Relaxed structures from a DFT study of the aqueous cleavage of the Al-O bond of Al(OH)2(H2O)-OAl(OH)2(H2O) (a cluster model of Al2O3) by water; 3 further explicit waters, hydrolysis

They can include metastable forms and fragments. Learned potentials proposed many of the starting structures.

The reactants' complex (2 Al, 16 H and 11 O atoms, singlet), relaxed in B3LYP-D4 in a continuum of water:
29
pbc="F F F"
O -0.113 -2.636 -2.253
Al -0.076 -0.927 -1.893
O 1.578 -0.343 -1.981
O -1.239 0.038 -2.814
O -0.605 -0.641 -0.18
Al -1.368 0.786 0.702
O -0.4 2.269 0.554
O -2.899 0.579 1.555
O -2.427 1.229 -0.899
O -0.349 0.363 2.347
O 0.941 -2.307 1.257
O 2.248 0.013 1.976
O 2.15 1.582 -0.156
H -0.975 -3.064 -2.336
H 2.057 -0.399 -2.818
H -0.931 0.542 -3.579
H -3.354 0.947 -0.848
H -0.704 2.884 -0.127
H -2.875 0.419 2.506
H -0.104 -1.268 0.415
H -2.043 0.842 -1.761
H 0.648 0.272 2.287
H -0.659 -0.401 2.857
H 1.594 -1.629 1.543
H 1.415 -2.869 0.626
H 2.352 0.619 1.183
H 2.902 0.29 2.635
H 1.999 0.914 -0.874
H 1.237 1.895 0.075

The products' complex (2 Al, 16 H and 11 O atoms, singlet), relaxed in B3LYP-D4 in a continuum of water:
29
pbc="F F F"
O -2.182 -1.202 1.844
Al -1.323 -1.991 0.532
O -1.912 -3.548 0.027
O -1.476 -0.764 -0.816
O 0.43 -2.081 0.757
Al 2.103 1.202 -0.164
O 3.502 1.901 0.609
O 0.958 2.366 -0.825
O 1.27 0.291 1.182
O 0.277 -0.928 -2.688
O -0.937 1.169 2.275
O -1.576 1.805 -0.358
O 2.413 0.032 -1.44
H -2.475 -1.737 2.593
H -2.868 -3.679 -0.038
H -0.814 -0.83 -1.592
H -1.583 0.222 -0.618
H 4.095 2.447 0.076
H 1.146 3.303 -0.679
H 1.012 -0.691 1.017
H 0.465 0.699 1.648
H 0.095 -0.352 -3.446
H 1.106 -0.558 -2.26
H -1.297 1.624 1.486
H -1.421 0.301 2.26
H -2.18 2.343 -0.892
H -0.641 2.091 -0.595
H 0.778 -2.746 1.367
H 3.037 -0.685 -1.262
